Relaxed structures: amorphous SiO2/HfO2 with an oxide layer of 75% Al and 25% Ra

Each slab has the added oxide between SiO2 below and HfO2 above. Learned potentials melted, quenched and relaxed it. DFT then relaxed only its middle, for up to 12 steps.

A slab (Al6Hf24O107Ra2Si24), relaxed in r2SCAN:
163
Lattice="10.5 0 0 0 10.5 0 0 0 29" pbc="T T F"
O 7.371 4.934 5.322
O 4.651 5.591 5.294
O 2.756 3.813 5.53
O 6.246 7.569 5.508
O 1.428 1.684 5.569
O 9.384 2.866 5.563
O 9.777 0.232 5.833
Si 6.162 5.963 5.811
O 4.251 1.66 5.995
Si 10.389 1.69 6.137
Si 8.045 3.649 6.15
Si 3.29 5.213 6.112
O 2.093 6.323 6.125
O 6.211 10.37 6.134
Si 2.782 2.344 6.218
O 6.855 2.518 6.173
O 8.3 8.687 6.282
O 0.492 8.458 6.472
Si 6.706 8.83 6.454
Si 5.757 1.38 6.609
Si 9.676 9.382 6.717
Si 1.117 7.121 7.163
O 6.214 5.723 7.416
O 8.59 4.231 7.59
O 3.717 4.89 7.642
O 10.267 6.33 7.649
O 10.495 1.789 7.769
O 2.528 2.356 7.836
O 6.161 8.542 7.951
O 5.701 1.542 8.222
O 9.468 9.701 8.288
Si 9.78 4.975 8.415
Si 5.046 5.304 8.448
O 2.06 7.514 8.434
O 0.676 4.146 8.454
Si 1.121 2.605 8.61
O 5.271 6.769 9.479
Si 6.178 8.142 9.458
Si 5.634 0.699 9.644
O 5.353 4.305 9.692
Si 9.15 9.041 9.757
O 9.295 5.211 9.927
O 7.791 8.081 9.851
Si 1.498 7.58 10.017
O 5.556 9.571 10.03
O 1.3 2.121 10.128
O 0.028 8.279 10.083
O 6.988 1.225 10.285
O 4.283 1.245 10.37
O 9.296 2.239 10.713
O 1.116 6.153 10.717
O 2.63 8.256 10.903
O 8.954 10.145 10.918
Si 8.281 1.086 11.221
Si 10.314 5.339 11.2
Si 5.388 4.598 11.305
Si 0.265 2.424 11.356
O 0.406 3.969 11.778
Si 3.967 1.155 11.929
O 4.198 5.514 11.886
O 5.781 3.228 11.99
O 6.585 5.693 12.119
O 9.305 5.859 12.376
Al 2.864 8.717 12.529
O 2.917 10.479 12.463
O 0.48 1.488 12.623
O 5.393 0.608 12.667
O 7.894 1.377 12.743
O 3.216 2.353 12.656
Si 7.921 5.51 13.104
Al 5.063 6.439 13.083
O 4.833 8.331 13.095
Al 6.472 2.233 13.222
Al 1.97 1.321 13.416
Si 5.558 9.801 13.709
O 7.817 3.999 13.822
O 1.887 8.253 13.803
O 7.679 6.574 14.272
O 7.027 9.703 14.289
O 4.962 5.662 14.638
O 5.432 2.505 14.678
O 4.596 10.232 14.93
O 2.25 1.32 15.102
Al 1.029 8.575 15.268
O 10.247 9.838 15.272
O 8.239 1.976 15.448
Si 8.177 3.557 15.425
Al 5.178 4.124 15.436
Hf 8.488 10.39 15.729
O 0.065 7.175 15.798
Hf 3.973 1.41 15.869
O 9.4 4.456 16.004
Hf 8.739 6.808 15.956
O 6.816 4.167 16.255
Ra 4.977 7.938 16.32
O 2.351 8.835 16.443
O 3.879 3.469 16.504
O 7.984 8.516 16.488
O 4.256 0.489 17.667
O 8.332 0.46 17.722
O 1.536 5.73 17.845
O 8.358 5.961 17.813
O 1.341 0.729 17.925
O 4.889 5.395 18.017
Hf 10.139 4.744 18.065
Hf 3.027 4.327 18.22
Hf 2.296 9.56 18.224
Hf 6.874 4.527 18.406
O 1.054 3.379 18.499
O 8.682 3.447 18.729
O 5.934 8.064 18.73
O 6.234 2.666 18.886
O 0.708 8.544 18.935
O 3.237 7.934 19.155
Hf 8.192 1.523 19.327
Ra 8.433 8.42 19.262
O 3.364 2.752 19.372
Hf 4.815 1.293 19.464
Hf 1.381 1.71 19.549
Hf 4.879 6.79 19.603
Hf 1.47 6.858 19.567
O 10.266 5.71 19.868
O 2.994 0.289 20.036
O 6.599 0.371 20.046
O 10.023 0.845 20.023
O 3.075 5.491 20.017
O 6.525 5.532 20.066
O 1.333 1.627 21.695
O 4.827 1.626 21.689
O 8.336 1.629 21.688
O 1.333 6.876 21.692
O 4.83 6.877 21.692
O 8.334 6.88 21.689
O 1.331 4.354 21.885
O 4.828 4.355 21.881
O 8.33 4.357 21.882
O 1.333 9.602 21.883
O 4.829 9.605 21.887
O 8.333 9.609 21.884
Hf 3.08 0.223 22.181
Hf 6.581 0.222 22.174
Hf 10.084 0.225 22.176
Hf 3.079 5.474 22.177
Hf 6.579 5.474 22.175
Hf 10.08 5.474 22.175
Hf 1.33 2.889 23.277
Hf 4.829 2.888 23.27
Hf 8.33 2.888 23.27
Hf 1.331 8.139 23.275
Hf 4.83 8.138 23.276
Hf 8.332 8.141 23.272
O 3.082 1.6 23.649
O 6.582 1.599 23.64
O 10.081 1.599 23.647
O 3.08 6.849 23.647
O 6.582 6.849 23.644
O 10.081 6.851 23.643
O 3.08 4.041 23.703
O 6.577 4.038 23.697
O 10.078 4.04 23.701
O 3.079 9.29 23.707
O 6.581 9.29 23.7
O 10.081 9.292 23.701

A slab (Al6Hf24O107Ra2Si24), relaxed in r2SCAN:
163
Lattice="10.5 0 0 0 10.5 0 0 0 29" pbc="T T F"
O 0.847 8.879 5.149
O 0.932 1.259 5.364
O 0.265 6.257 5.476
O 2.784 7.264 5.491
Si 1.23 7.497 5.919
Si 0.783 10.255 6
O 1.045 3.868 6.069
O 8.918 4.305 6.138
O 5.348 8.243 6.101
O 4.71 5.647 6.229
Si 4.135 7.156 6.348
Si 10.377 4.962 6.382
Si 1.398 2.364 6.493
O 9.794 10.191 6.596
O 8.168 1.87 6.719
O 2.973 2.084 6.795
O 4.761 0.127 6.885
O 6.418 3.913 6.916
O 2.071 10.156 7.018
Si 7.937 3.423 7.093
O 7.31 9.97 7.101
Si 5.804 9.42 7.169
Si 8.584 0.428 7.343
Si 3.33 0.616 7.424
Si 5.347 4.935 7.544
O 1.03 7.616 7.548
O 0.608 2.029 7.874
O 10.328 5.417 7.945
O 3.703 7.353 7.907
O 4.253 4.157 8.453
O 5.888 6.121 8.566
O 8.192 3.64 8.666
Si 0.256 6.779 8.713
O 5.713 8.797 8.673
O 9.165 0.664 8.865
O 3.46 0.611 9.032
Si 4.938 7.411 8.963
Si 0.03 1.425 9.248
O 9.468 7.545 9.319
O 1.01 0.364 9.939
O 1.225 6.339 9.922
Si 4.623 3.848 10.081
O 5.235 2.303 10.183
O 10.178 2.706 10.202
Si 8.692 3.373 10.171
Si 2.578 0.47 10.397
O 4.341 7.299 10.437
O 5.89 4.715 10.715
Si 8.897 7.679 10.835
O 7.737 2.364 10.968
O 3.338 4.076 10.998
O 8.582 4.732 11.027
O 7.452 6.966 11.038
O 3.098 9.595 11.038
O 8.744 9.241 11.176
Si 6.287 1.792 11.3
O 6.601 0.217 11.536
O 2.58 1.616 11.514
Si 7.136 5.419 11.475
Si 1.04 6.481 11.514
Si 3.551 8.143 11.558
O 10.048 7.063 11.836
O 2.174 7.454 12.057
Al 2.347 3.227 12.169
O 1.193 5.082 12.326
Si 7.911 10.074 12.268
O 5.741 2.305 12.75
O 4.469 8.218 12.849
O 8.948 0.602 13.016
O 6.944 5.3 13.062
O 0.736 2.9 13.21
O 7.327 9.022 13.358
O 4.053 0.4 13.779
Si 4.601 1.884 13.789
O 3.419 3.033 13.765
Al 0.405 4.589 13.801
Al 3.977 9.206 14.127
Hf 10.356 1.384 14.155
O 9.37 4.993 14.587
Al 7.622 5.552 14.6
Si 6.954 8.656 14.866
O 2.51 8.947 15.023
O 1.47 4.7 15.182
O 7.376 7.165 15.227
O 5.31 1.94 15.308
O 5.353 9.008 15.27
O 1.731 1.601 15.511
O 9.309 2.353 15.492
O 10.319 10.351 15.555
Hf 2.682 3.4 15.783
O 7.486 9.924 15.779
O 7.363 4.254 15.933
Al 9.17 4.04 16.125
O 4.523 4.293 16.316
Hf 1.8 10.184 16.258
Al 6.008 3.161 16.411
Hf 5.551 0.133 16.586
Hf 8.881 0.557 16.822
O 3.622 0.103 17.15
O 7.073 1.617 17.231
O 10.04 4.771 17.481
O 2.335 3.654 17.842
O 10.126 1.657 17.924
O 5.054 2.597 18
O 1.2 9.316 18.015
O 6.002 9.378 18.055
O 6.081 5.654 18.233
O 8.811 9.552 18.213
Hf 4.384 4.619 18.351
O 2.909 5.902 18.734
Hf 0.977 5.156 18.775
Ra 3.594 8.334 19.121
Ra 2.64 1.531 19.437
Hf 10.307 8.925 19.36
Hf 6.386 2.151 19.479
O 7.955 3.558 19.536
O 8.352 7.528 19.573
Hf 7.142 9.282 19.598
Hf 9.477 2.197 19.665
O 7.952 0.808 19.771
Hf 7.222 5.896 19.769
O 0.569 7.088 19.809
O 5.499 0.394 20.134
O 0.432 3.721 20.065
O 5.377 3.886 20.129
O 0.22 0.314 20.173
O 5.922 7.446 20.192
O 4.121 2.111 21.759
O 9.368 2.109 21.756
O 4.116 5.602 21.762
O 9.365 5.602 21.763
O 4.119 9.101 21.763
O 9.367 9.099 21.761
O 1.393 2.105 21.956
O 6.644 2.104 21.951
O 1.391 5.604 21.965
O 6.642 5.603 21.959
O 1.393 9.101 21.959
O 6.643 9.102 21.956
Hf 0.281 0.354 22.243
Hf 5.531 0.354 22.245
Hf 0.278 3.853 22.248
Hf 5.527 3.853 22.244
Hf 5.528 7.351 22.246
Hf 0.278 7.353 22.252
Hf 2.865 2.104 23.343
Hf 8.115 2.104 23.34
Hf 2.864 5.602 23.348
Hf 8.113 5.602 23.346
Hf 2.864 9.102 23.347
Hf 8.113 9.102 23.344
O 4.159 0.355 23.715
O 9.407 0.356 23.71
O 4.156 3.853 23.718
O 9.407 3.852 23.72
O 4.155 7.352 23.716
O 9.405 7.353 23.722
O 1.718 0.354 23.77
O 6.968 0.355 23.769
O 1.716 3.852 23.775
O 6.966 3.852 23.769
O 1.715 7.355 23.779
O 6.965 7.354 23.772
